Relaxed structures from a DFT study of Si substituting for Al at the Σ3 (112)[1-10] symmetric tilt grain boundary in L12 Al3Sc

They can include metastable forms and reference structures, such as a clean host or a free molecule. Learned potentials proposed many of the starting structures, and made any amorphous part.

A periodic cell (Al179Sc60Si), relaxed in r2SCAN with the first 40 atoms held:
240
Lattice="11.5587 7.0782 0 -11.5587 7.0782 0 0 0 25.6101" pbc="T T T"
Sc 0 2.244 0.125
Sc 0 9.322 0.125
Al -7.167 4.613 0.354
Al -4.392 4.613 0.354
Al 4.392 4.613 0.354
Al 7.167 4.613 0.354
Al -1.486 4.699 0.416
Al 1.485 4.699 0.416
Al -1.486 11.777 0.416
Al 1.485 11.777 0.416
Sc -2.957 2.21 0.86
Sc 2.957 2.21 0.86
Al -5.78 9.195 0.866
Al 5.779 9.195 0.866
Sc -2.957 9.288 0.86
Sc 2.957 9.288 0.86
Al -10.169 7.025 1.826
Al -1.39 7.025 1.826
Al 1.39 7.025 1.826
Al 10.169 7.025 1.826
Al -7.186 6.944 1.862
Al -4.374 6.944 1.862
Al 4.373 6.943 1.862
Al 7.185 6.943 1.862
Al -5.78 4.835 23.697
Sc -2.883 4.805 23.654
Sc 2.883 4.805 23.654
Al 5.779 4.835 23.697
Sc -2.883 11.883 23.654
Sc 2.883 11.883 23.654
Al 0 4.733 23.753
Al 0 11.811 23.753
Al -9.997 7.127 24.718
Al -1.562 7.127 24.718
Al 1.562 7.127 24.718
Al 9.997 7.127 24.718
Al -7.208 7.172 24.718
Al -4.351 7.172 24.718
Al 4.351 7.172 24.718
Al 7.208 7.172 24.718
Al -2.898 4.572 2.747
Al 2.903 4.57 2.746
Al -2.899 11.649 2.745
Al 2.903 11.648 2.745
Sc -5.777 4.562 2.779
Sc 0.003 4.616 2.781
Sc 5.781 4.561 2.779
Sc 0.002 11.693 2.779
Al -1.421 2.219 3.41
Al 1.426 2.22 3.413
Al -1.421 9.296 3.412
Al 1.424 9.297 3.412
Al -7.22 9.277 3.474
Al -4.334 9.278 3.475
Al 4.338 9.277 3.472
Al 7.225 9.279 3.474
Sc -8.671 6.963 4.359
Al -5.776 6.96 4.358
Sc -2.881 6.966 4.364
Al 0.003 6.981 4.355
Sc 2.886 6.963 4.36
Al 5.781 6.959 4.356
Sc 8.677 6.964 4.358
Al 0.003 14.06 4.351
Al -7.22 4.608 5.23
Al -4.328 4.61 5.232
Al -1.441 4.621 5.228
Al 1.448 4.619 5.227
Al 4.338 4.607 5.232
Al 7.229 4.607 5.227
Al -1.44 11.697 5.221
Al 1.45 11.694 5.221
Al -2.878 2.252 5.989
Sc 0.003 2.255 5.978
Al 2.887 2.252 5.99
Sc -5.772 9.312 6.009
Al -2.876 9.327 5.996
Sc 0.002 9.332 5.981
Al 2.884 9.328 5.991
Sc 5.782 9.312 6.002
Al -7.225 6.95 6.864
Al 4.331 6.947 6.864
Al -10.114 6.963 6.868
Al -4.32 6.953 6.871
Al -1.435 6.967 6.879
Al 1.443 6.963 6.875
Al 7.233 6.952 6.861
Al 10.123 6.967 6.866
Al 0.004 11.694 7.743
Al -5.774 4.587 7.756
Sc -2.889 4.61 7.774
Al 0.004 4.615 7.756
Sc 2.899 4.603 7.771
Al 5.785 4.586 7.756
Sc -2.891 11.685 7.751
Sc 2.9 11.682 7.762
Al -1.428 2.241 8.479
Al 1.438 2.24 8.48
Al -7.222 9.293 8.478
Al -4.314 9.298 8.5
Al -1.43 9.324 8.496
Al 1.435 9.32 8.485
Al 4.333 9.291 8.473
Al 7.234 9.291 8.475
Sc -5.775 6.943 9.341
Sc 5.785 6.941 9.342
Al -8.65 6.947 9.384
Al 2.908 6.948 9.389
Al 8.662 6.946 9.381
Al -2.898 6.963 9.409
Sc 0.002 6.98 9.419
Sc 0.007 14.059 9.4
Al -1.47 11.77 10.317
Al -1.491 4.689 10.383
Al 1.498 4.688 10.381
Al 1.5 11.767 10.36
Al -7.193 4.653 10.481
Al -4.353 4.657 10.495
Al 4.368 4.654 10.499
Al 7.215 4.652 10.476
Sc -2.879 2.261 10.851
Al 0.002 2.339 10.948
Sc 2.886 2.263 10.851
Al -5.768 9.314 10.9
Sc 2.889 9.346 10.85
Al 5.785 9.315 10.894
Sc -2.845 9.368 10.912
Al 0.012 9.413 10.967
Al -10.008 7.013 11.914
Al -7.208 6.975 11.918
Al -4.349 6.975 11.918
Al -1.543 7.038 11.927
Al 1.564 7.023 11.919
Al 4.357 6.98 11.921
Al 7.213 6.97 11.92
Al 10.004 7.006 11.91
Sc 0 4.833 12.933
Sc -0.021 11.844 12.888
Al -1.48 2.363 13.219
Al 1.485 2.37 13.221
Al 1.523 9.434 13.22
Al -7.172 9.531 13.162
Al -4.412 9.515 13.179
Si -1.479 9.472 13.228
Al 4.401 9.537 13.16
Al 7.172 9.532 13.16
Sc -2.954 4.868 13.66
Sc 2.962 4.856 13.664
Al 5.789 4.949 13.668
Al -5.781 4.953 13.664
Sc -2.937 11.89 13.674
Sc 2.948 11.929 13.663
Al -10.176 7.116 14.623
Al 1.388 7.117 14.631
Al 10.166 7.109 14.625
Al -1.4 7.155 14.61
Al -7.188 7.204 14.663
Al -4.378 7.2 14.668
Al 4.378 7.205 14.664
Al 7.195 7.198 14.662
Al -2.9 2.503 15.546
Al 2.898 2.501 15.55
Sc -0.029 9.546 15.532
Al -2.913 9.57 15.541
Sc -0.002 2.452 15.581
Sc -5.783 9.589 15.585
Al 2.897 9.579 15.554
Sc 5.783 9.588 15.583
Al -1.421 4.854 16.207
Al 1.423 4.853 16.211
Al -1.437 11.93 16.242
Al 1.416 11.924 16.216
Al -7.224 4.871 16.273
Al -4.333 4.872 16.273
Al 4.335 4.872 16.277
Al 7.22 4.873 16.277
Al -0.003 7.18 17.139
Al -0.004 0.088 17.155
Sc -8.679 7.183 17.158
Al -5.781 7.19 17.159
Sc -2.883 7.189 17.154
Sc 2.883 7.185 17.161
Al 5.78 7.19 17.158
Sc 8.672 7.19 17.162
Al -1.446 2.457 18.024
Al 1.44 2.452 18.027
Al -7.23 9.541 18.032
Al -4.335 9.543 18.031
Al -1.442 9.533 18.018
Al 1.433 9.532 18.011
Al 4.33 9.543 18.029
Al 7.224 9.543 18.032
Sc -5.78 4.839 18.801
Al -2.882 4.823 18.79
Sc -0.001 4.824 18.775
Al 2.879 4.824 18.791
Sc 5.776 4.839 18.805
Al -2.884 11.9 18.793
Sc -0.001 11.897 18.785
Al 2.879 11.9 18.789
Al -10.121 7.189 19.673
Al -7.234 7.2 19.663
Al -4.328 7.203 19.662
Al -1.44 7.192 19.669
Al 1.435 7.191 19.669
Al 4.324 7.202 19.663
Al 7.229 7.202 19.665
Al 10.118 7.191 19.674
Al -0.003 9.537 20.548
Sc -2.895 2.469 20.568
Al -0.002 2.461 20.551
Sc 2.891 2.469 20.568
Sc -2.895 9.547 20.568
Sc 2.89 9.547 20.566
Al -5.782 9.564 20.556
Al 5.777 9.566 20.557
Al -1.433 4.835 21.282
Al 1.43 4.836 21.282
Al -7.23 4.858 21.276
Al -4.329 4.859 21.274
Al 4.328 4.859 21.277
Al 7.228 4.858 21.277
Al -1.434 11.912 21.284
Al 1.43 11.912 21.283
Sc -5.78 7.208 22.14
Sc 5.778 7.208 22.14
Sc -0.001 0.098 22.21
Al -8.657 7.202 22.189
Al -2.904 7.203 22.188
Sc -0.001 7.177 22.208
Al 2.901 7.203 22.188
Al 8.654 7.203 22.189
Al -1.495 2.383 23.178
Al 1.492 2.383 23.179
Al -1.495 9.461 23.178
Al 1.493 9.461 23.178
Al -7.201 9.494 23.287
Al -4.361 9.495 23.289
Al 4.358 9.494 23.288
Al 7.197 9.496 23.286

A periodic cell (Al179Sc60Si), relaxed in r2SCAN with the first 40 atoms held:
240
Lattice="11.5587 7.0782 0 -11.5587 7.0782 0 0 0 25.6101" pbc="T T T"
Sc 0 2.244 0.125
Sc 0 9.322 0.125
Al -7.167 4.613 0.354
Al -4.392 4.613 0.354
Al 4.392 4.613 0.354
Al 7.167 4.613 0.354
Al -1.486 4.699 0.416
Al 1.485 4.699 0.416
Al -1.486 11.777 0.416
Al 1.485 11.777 0.416
Sc -2.957 2.21 0.86
Sc 2.957 2.21 0.86
Al -5.78 9.195 0.866
Al 5.779 9.195 0.866
Sc -2.957 9.288 0.86
Sc 2.957 9.288 0.86
Al -10.169 7.025 1.826
Al -1.39 7.025 1.826
Al 1.39 7.025 1.826
Al 10.169 7.025 1.826
Al -7.186 6.944 1.862
Al -4.374 6.944 1.862
Al 4.373 6.943 1.862
Al 7.185 6.943 1.862
Al -5.78 4.835 23.697
Sc -2.883 4.805 23.654
Sc 2.883 4.805 23.654
Al 5.779 4.835 23.697
Sc -2.883 11.883 23.654
Sc 2.883 11.883 23.654
Al 0 4.733 23.753
Al 0 11.811 23.753
Al -9.997 7.127 24.718
Al -1.562 7.127 24.718
Al 1.562 7.127 24.718
Al 9.997 7.127 24.718
Al -7.208 7.172 24.718
Al -4.351 7.172 24.718
Al 4.351 7.172 24.718
Al 7.208 7.172 24.718
Al -2.9 4.574 2.747
Al 2.901 4.571 2.745
Al -2.9 11.649 2.745
Al 2.901 11.65 2.746
Sc -5.779 4.564 2.78
Sc 0.001 4.617 2.78
Sc 5.779 4.562 2.779
Sc 0.001 11.694 2.78
Al -1.422 2.22 3.41
Al 1.424 2.221 3.412
Al -1.423 9.297 3.412
Al 1.422 9.299 3.413
Al -7.222 9.278 3.474
Al -4.336 9.279 3.475
Al 4.335 9.279 3.472
Al 7.223 9.28 3.473
Sc -8.673 6.966 4.361
Al -5.779 6.963 4.36
Sc -2.884 6.968 4.365
Al 0 6.983 4.354
Sc 2.883 6.965 4.359
Al 5.779 6.963 4.355
Sc 8.676 6.967 4.357
Al 0.002 14.061 4.352
Al -7.224 4.613 5.233
Al -4.332 4.614 5.233
Al -1.444 4.623 5.227
Al 1.444 4.62 5.224
Al 4.334 4.609 5.229
Al 7.226 4.611 5.226
Al -1.443 11.699 5.223
Al 1.445 11.699 5.225
Al -2.881 2.255 5.989
Sc 0.001 2.257 5.979
Al 2.884 2.253 5.993
Sc -5.776 9.316 6.008
Al -2.882 9.33 5.997
Sc -0.004 9.336 5.984
Al 2.88 9.334 5.989
Sc 5.779 9.317 6
Al -10.117 6.966 6.873
Al -7.228 6.955 6.868
Al -4.327 6.957 6.872
Al -1.442 6.97 6.879
Al 1.437 6.966 6.872
Al 4.325 6.955 6.858
Al 7.231 6.958 6.854
Al 10.122 6.969 6.868
Al 5.782 4.596 7.75
Sc -2.89 11.691 7.75
Al -5.779 4.596 7.759
Sc -2.892 4.614 7.771
Al 0.001 4.616 7.751
Sc 2.894 4.608 7.763
Al 0 11.694 7.752
Sc 2.894 11.688 7.769
Al -1.43 2.242 8.48
Al 1.435 2.243 8.485
Al -7.228 9.3 8.482
Al -4.324 9.307 8.498
Al -1.445 9.325 8.507
Al 1.43 9.322 8.485
Al 4.327 9.3 8.471
Al 7.229 9.301 8.473
Sc 5.774 6.959 9.326
Al -8.654 6.953 9.391
Sc -5.777 6.958 9.355
Al -2.903 6.966 9.406
Sc 0 6.975 9.408
Al 2.901 6.954 9.382
Al 8.655 6.952 9.376
Sc -0.001 14.053 9.409
Al -1.495 4.69 10.378
Al 1.498 4.689 10.371
Al 7.192 4.673 10.406
Al -1.504 11.765 10.367
Al 1.494 11.768 10.377
Al -7.195 4.661 10.485
Al -4.357 4.654 10.482
Al 4.365 4.666 10.48
Sc -2.884 2.264 10.85
Al 0.001 2.339 10.949
Sc 2.887 2.271 10.858
Al -5.778 9.345 10.918
Sc 2.885 9.349 10.851
Al 5.78 9.322 10.891
Sc -2.914 9.366 10.921
Al -0.005 9.418 10.948
Al -10.002 7.021 11.917
Al -7.206 6.978 11.93
Al -4.353 6.97 11.929
Al -1.557 7.014 11.918
Al 1.557 7.027 11.914
Al 4.347 6.987 11.91
Al 7.199 6.962 11.904
Al 9.991 7.017 11.913
Sc 0.006 4.816 12.924
Sc -0.014 11.891 12.919
Al -1.482 2.361 13.22
Al 1.485 2.366 13.225
Al -1.441 9.42 13.236
Al 1.484 9.449 13.223
Al -7.153 9.523 13.163
Si -4.417 9.512 13.17
Al 4.393 9.535 13.161
Al 7.169 9.523 13.16
Al 5.769 4.964 13.637
Sc -2.992 11.872 13.646
Sc 2.967 4.849 13.657
Sc -2.958 4.853 13.663
Al -5.779 4.955 13.669
Sc 2.953 11.932 13.666
Al -10.176 7.115 14.629
Al -1.383 7.108 14.631
Al 1.394 7.12 14.627
Al 10.156 7.104 14.621
Al -4.353 7.22 14.641
Al -7.187 7.199 14.667
Al 4.374 7.206 14.662
Al 7.188 7.192 14.658
Al -2.901 2.495 15.546
Al 2.911 2.499 15.548
Sc -5.745 9.593 15.537
Al 2.902 9.576 15.55
Sc -0.001 2.448 15.584
Sc 0.003 9.53 15.59
Al -2.884 9.574 15.554
Sc 5.781 9.588 15.58
Al -1.424 4.844 16.216
Al 1.426 4.848 16.21
Al -1.423 11.927 16.214
Al 1.424 11.927 16.218
Al -7.223 4.87 16.275
Al -4.334 4.871 16.27
Al 4.342 4.866 16.27
Al 7.229 4.873 16.275
Al -5.776 7.194 17.144
Al -0.002 0.085 17.154
Sc -8.676 7.183 17.16
Sc -2.884 7.186 17.153
Al 0.001 7.164 17.157
Sc 2.885 7.182 17.16
Al 5.781 7.189 17.155
Sc 8.675 7.186 17.161
Al -1.444 2.45 18.025
Al 1.448 2.451 18.024
Al -7.217 9.539 18.017
Al -4.336 9.54 18.026
Al -1.445 9.53 18.027
Al 1.445 9.527 18.031
Al 4.333 9.54 18.031
Al 7.226 9.542 18.03
Sc -5.778 4.841 18.8
Al -2.88 4.821 18.79
Sc 0.002 4.814 18.779
Al 2.884 4.819 18.787
Sc 5.78 4.837 18.8
Al -2.881 11.897 18.789
Sc 0.002 11.894 18.783
Al 2.883 11.9 18.791
Al -10.118 7.187 19.672
Al -7.228 7.203 19.659
Al -4.326 7.202 19.659
Al -1.438 7.187 19.671
Al 1.44 7.184 19.673
Al 4.328 7.201 19.662
Al 7.231 7.201 19.662
Al 10.12 7.187 19.673
Al -5.778 9.563 20.549
Sc -2.894 2.467 20.567
Al 0.001 2.458 20.552
Sc 2.895 2.467 20.565
Sc -2.894 9.546 20.568
Al 0.001 9.536 20.555
Sc 2.894 9.546 20.569
Al 5.78 9.565 20.554
Al -1.432 4.832 21.282
Al 1.433 4.832 21.282
Al -7.227 4.858 21.277
Al -4.328 4.858 21.274
Al 4.331 4.856 21.276
Al 7.23 4.857 21.275
Al -1.432 11.91 21.284
Al 1.433 11.912 21.284
Sc -5.778 7.208 22.137
Sc 5.78 7.207 22.139
Sc 0.001 0.097 22.21
Al -8.655 7.202 22.189
Al -2.903 7.202 22.187
Sc 0 7.175 22.21
Al 2.903 7.201 22.189
Al 8.656 7.202 22.188
Al -1.494 2.383 23.177
Al 1.493 2.383 23.178
Al -1.495 9.461 23.179
Al 1.493 9.461 23.179
Al -7.2 9.494 23.288
Al -4.361 9.496 23.284
Al 4.359 9.494 23.287
Al 7.199 9.495 23.286

A periodic cell (Al179Sc60Si), relaxed in r2SCAN with the first 40 atoms held:
240
Lattice="11.5587 7.0782 0 -11.5587 7.0782 0 0 0 25.6101" pbc="T T T"
Sc 0 2.244 0.125
Sc 0 9.322 0.125
Al -7.167 4.613 0.354
Al -4.392 4.613 0.354
Al 4.392 4.613 0.354
Al 7.167 4.613 0.354
Al -1.486 4.699 0.416
Al 1.485 4.699 0.416
Al -1.486 11.777 0.416
Al 1.485 11.777 0.416
Sc -2.957 2.21 0.86
Sc 2.957 2.21 0.86
Al -5.78 9.195 0.866
Al 5.779 9.195 0.866
Sc -2.957 9.288 0.86
Sc 2.957 9.288 0.86
Al -10.169 7.025 1.826
Al -1.39 7.025 1.826
Al 1.39 7.025 1.826
Al 10.169 7.025 1.826
Al -7.186 6.944 1.862
Al -4.374 6.944 1.862
Al 4.373 6.943 1.862
Al 7.185 6.943 1.862
Al -5.78 4.835 23.697
Sc -2.883 4.805 23.654
Sc 2.883 4.805 23.654
Al 5.779 4.835 23.697
Sc -2.883 11.883 23.654
Sc 2.883 11.883 23.654
Al 0 4.733 23.753
Al 0 11.811 23.753
Al -9.997 7.127 24.718
Al -1.562 7.127 24.718
Al 1.562 7.127 24.718
Al 9.997 7.127 24.718
Al -7.208 7.172 24.718
Al -4.351 7.172 24.718
Al 4.351 7.172 24.718
Al 7.208 7.172 24.718
Al -2.9 4.57 2.747
Al 2.901 4.569 2.745
Al -2.9 11.646 2.746
Al 2.901 11.646 2.745
Sc -5.779 4.561 2.779
Sc 0 4.615 2.782
Sc 5.779 4.56 2.779
Sc 0 11.691 2.78
Al -1.424 2.218 3.411
Al 1.422 2.218 3.412
Al -1.423 9.294 3.413
Al 1.422 9.296 3.413
Al -7.223 9.275 3.473
Al -4.335 9.276 3.474
Al 4.335 9.275 3.473
Al 7.224 9.277 3.474
Sc -8.675 6.961 4.358
Al -5.779 6.957 4.357
Sc -2.882 6.962 4.363
Al 0 6.979 4.356
Sc 2.883 6.962 4.359
Al 5.779 6.958 4.356
Sc 8.674 6.962 4.359
Al 0 14.057 4.352
Al -7.225 4.605 5.231
Al -4.331 4.606 5.231
Al -1.443 4.619 5.229
Al 1.444 4.618 5.227
Al 4.334 4.606 5.231
Al 7.227 4.605 5.228
Al -1.444 11.695 5.225
Al 1.444 11.693 5.225
Al -2.882 2.248 5.99
Al 2.881 2.248 5.989
Sc -0.002 2.253 5.978
Sc -5.778 9.308 6.002
Al -2.881 9.325 5.991
Sc -0.001 9.33 5.98
Al 2.88 9.324 5.994
Sc 5.777 9.309 6.003
Al -7.232 6.944 6.862
Al -4.326 6.946 6.865
Al 4.327 6.946 6.862
Al 7.229 6.946 6.862
Al -10.12 6.958 6.87
Al -1.431 6.959 6.886
Al 1.435 6.959 6.878
Al 10.118 6.961 6.87
Al -5.781 4.58 7.755
Sc -2.894 4.602 7.772
Al 0 4.619 7.759
Sc 2.893 4.599 7.763
Al 5.779 4.583 7.754
Sc -2.894 11.68 7.765
Al -0.001 11.687 7.754
Sc 2.894 11.678 7.769
Al -1.431 2.237 8.478
Al 1.432 2.237 8.478
Al -7.231 9.287 8.471
Al -4.331 9.287 8.474
Al -1.434 9.309 8.479
Al 1.43 9.313 8.484
Al 4.324 9.29 8.483
Al 7.226 9.289 8.475
Sc -5.786 6.936 9.338
Sc 5.774 6.94 9.345
Al -8.658 6.945 9.387
Al -2.903 6.949 9.386
Al 2.914 6.941 9.358
Al 8.655 6.949 9.384
Sc 0.001 14.053 9.402
Sc 0.025 6.98 9.471
Al -1.494 4.692 10.385
Al 1.505 4.681 10.358
Al -1.5 11.777 10.375
Al 1.506 11.767 10.38
Al -7.209 4.637 10.508
Al 4.374 4.646 10.487
Al -4.363 4.654 10.496
Al 7.202 4.657 10.492
Sc -2.884 2.265 10.847
Sc 2.884 2.266 10.848
Sc -2.885 9.346 10.847
Al 0.002 2.34 10.941
Al -5.78 9.31 10.892
Sc 2.854 9.293 10.864
Al 5.772 9.304 10.896
Al -0.027 9.47 10.931
Al -10.007 7.031 11.913
Al -7.217 6.979 11.917
Al -4.372 6.979 11.915
Al -1.616 7.028 11.929
Si 1.636 6.996 11.924
Al 4.327 6.966 11.924
Al 7.217 6.981 11.915
Al 10.007 7.031 11.914
Sc 0.038 4.895 12.883
Sc 0.006 11.899 12.922
Al -1.465 2.402 13.211
Al 1.481 2.398 13.216
Al -1.483 9.447 13.219
Al 1.464 9.415 13.213
Al -7.169 9.542 13.159
Al -4.393 9.545 13.156
Al 4.397 9.538 13.159
Al 7.168 9.548 13.156
Sc 2.965 4.885 13.645
Sc -2.951 4.87 13.664
Al -5.78 4.961 13.661
Al 5.784 4.961 13.668
Sc -2.952 11.945 13.661
Sc 2.952 11.931 13.654
Al -10.167 7.134 14.625
Al -1.385 7.128 14.638
Al 1.382 7.132 14.616
Al 10.175 7.138 14.625
Al -7.187 7.211 14.661
Al -4.373 7.212 14.664
Al 4.386 7.217 14.666
Al 7.191 7.216 14.663
Al -2.897 2.509 15.542
Al 2.9 2.512 15.542
Al -2.899 9.586 15.547
Al 2.902 9.584 15.54
Sc 0.001 2.468 15.583
Sc 0.001 9.537 15.581
Sc -5.777 9.594 15.58
Sc 5.783 9.598 15.581
Al -1.428 4.855 16.224
Al 1.425 4.866 16.198
Al -1.42 11.937 16.212
Al 1.423 11.936 16.208
Al -7.224 4.878 16.272
Al -4.337 4.88 16.273
Al 4.34 4.881 16.27
Al 7.226 4.88 16.273
Al 0.001 0.098 17.151
Sc -8.676 7.193 17.159
Al -5.779 7.196 17.157
Sc -2.883 7.193 17.16
Al 0 7.179 17.161
Sc 2.884 7.192 17.158
Al 5.782 7.198 17.159
Sc 8.677 7.194 17.158
Al -1.444 2.46 18.026
Al 1.446 2.458 18.025
Al -7.226 9.547 18.029
Al -4.333 9.548 18.032
Al -1.445 9.539 18.026
Al 1.446 9.536 18.025
Al 4.332 9.547 18.03
Al 7.228 9.549 18.031
Sc -5.78 4.844 18.802
Al -2.881 4.827 18.791
Sc 0.005 4.823 18.777
Al 2.884 4.829 18.788
Sc 5.78 4.844 18.802
Al -2.881 11.905 18.79
Sc 0.002 11.902 18.778
Al 2.882 11.906 18.789
Al -10.12 7.192 19.672
Al -7.231 7.205 19.663
Al -4.327 7.206 19.663
Al -1.438 7.194 19.673
Al 1.441 7.192 19.673
Al 4.328 7.206 19.663
Al 7.233 7.206 19.663
Al 10.12 7.193 19.672
Sc -2.893 2.472 20.568
Al 0 2.463 20.552
Sc 2.894 2.472 20.567
Al 0 9.541 20.552
Al -5.779 9.568 20.555
Sc -2.894 9.55 20.568
Sc 2.894 9.55 20.568
Al 5.78 9.568 20.555
Al -1.431 4.837 21.282
Al 1.432 4.838 21.282
Al -7.229 4.862 21.277
Al -4.329 4.861 21.275
Al 4.33 4.861 21.276
Al 7.23 4.862 21.275
Al -1.432 11.914 21.283
Al 1.432 11.915 21.282
Sc -5.778 7.209 22.14
Sc 5.78 7.209 22.14
Sc 0 0.099 22.21
Al -8.656 7.204 22.189
Al -2.903 7.204 22.189
Sc 0.001 7.178 22.21
Al 2.903 7.204 22.19
Al 8.656 7.204 22.188
Al -1.494 2.384 23.178
Al 1.493 2.384 23.178
Al -1.494 9.463 23.178
Al 1.493 9.462 23.178
Al -7.2 9.495 23.287
Al -4.36 9.496 23.285
Al 4.359 9.495 23.288
Al 7.199 9.496 23.288
